Relaxed crystal structures

Zr2S3 (R-3), relaxed in r2SCAN+rVV10:
{"group": "R-3", "cell": {"a": 6.241, "c": 18.511}, "sites": [["Zr", "3a", 0, 0, 0], ["Zr", "3b", 0, 0, 0.5], ["Zr", "6c", 0, 0, 0.1684], ["S", "18f", -0.0039, 0.3326, 0.9177]]}

Sc3Zr2 (Cmcm), relaxed in r2SCAN+rVV10:
{"group": "Cmcm", "cell": {"a": 16.374, "b": 5.688, "c": 5.114}, "sites": [["Sc", "4c", 0, 0.3412, 0.25], ["Sc", "8g", 0.1982, 0.3297, 0.25], ["Zr", "8g", 0.4024, 0.3396, 0.25]]}

Zr2S3 (R-3m), relaxed in r2SCAN+rVV10:
{"group": "R-3m", "cell": {"a": 3.684, "c": 26.387}, "sites": [["Zr", "6c", 0, 0, 0.3905], ["S", "3a", 0, 0, 0], ["S", "6c", 0, 0, 0.2223]]}

Zr2Se3 (R-3c), relaxed in r2SCAN:
{"group": "R-3c", "cell": {"a": 6.711, "c": 18.698}, "sites": [["Zr", "12c", 0, 0, 0.3326], ["Se", "18e", 0.3311, 0, 0.25]]}

Zr2Se3 (R-3), relaxed in r2SCAN+rVV10:
{"group": "R-3", "cell": {"a": 6.503, "c": 19.133}, "sites": [["Zr", "3a", 0, 0, 0], ["Zr", "3b", 0, 0, 0.5], ["Zr", "6c", 0, 0, 0.1648], ["Se", "18f", -0.0007, 0.341, 0.9197]]}

Zr2O3 (Pnma), relaxed in r2SCAN+rVV10:
{"group": "Pnma", "cell": {"a": 8.312, "b": 3.057, "c": 8.716}, "sites": [["Zr", "4c", 0.9719, 0.25, 0.3164], ["Zr", "4c", 0.3049, 0.25, 0.5207], ["O", "4c", 0.0586, 0.25, 0.8795], ["O", "4c", 0.8735, 0.25, 0.5523], ["O", "4c", 0.2044, 0.25, 0.1927]]}

Zr2Cl3 (P-3m1), relaxed in r2SCAN+rVV10:
{"group": "P-3m1", "cell": {"a": 3.404, "c": 21.8}, "sites": [["Zr", "2d", "1/3", "2/3", 0.0546], ["Zr", "2c", 0, 0, 0.3523], ["Cl", "2c", 0, 0, 0.1346], ["Cl", "2d", "1/3", "2/3", 0.726], ["Cl", "2d", "1/3", "2/3", 0.5695]]}
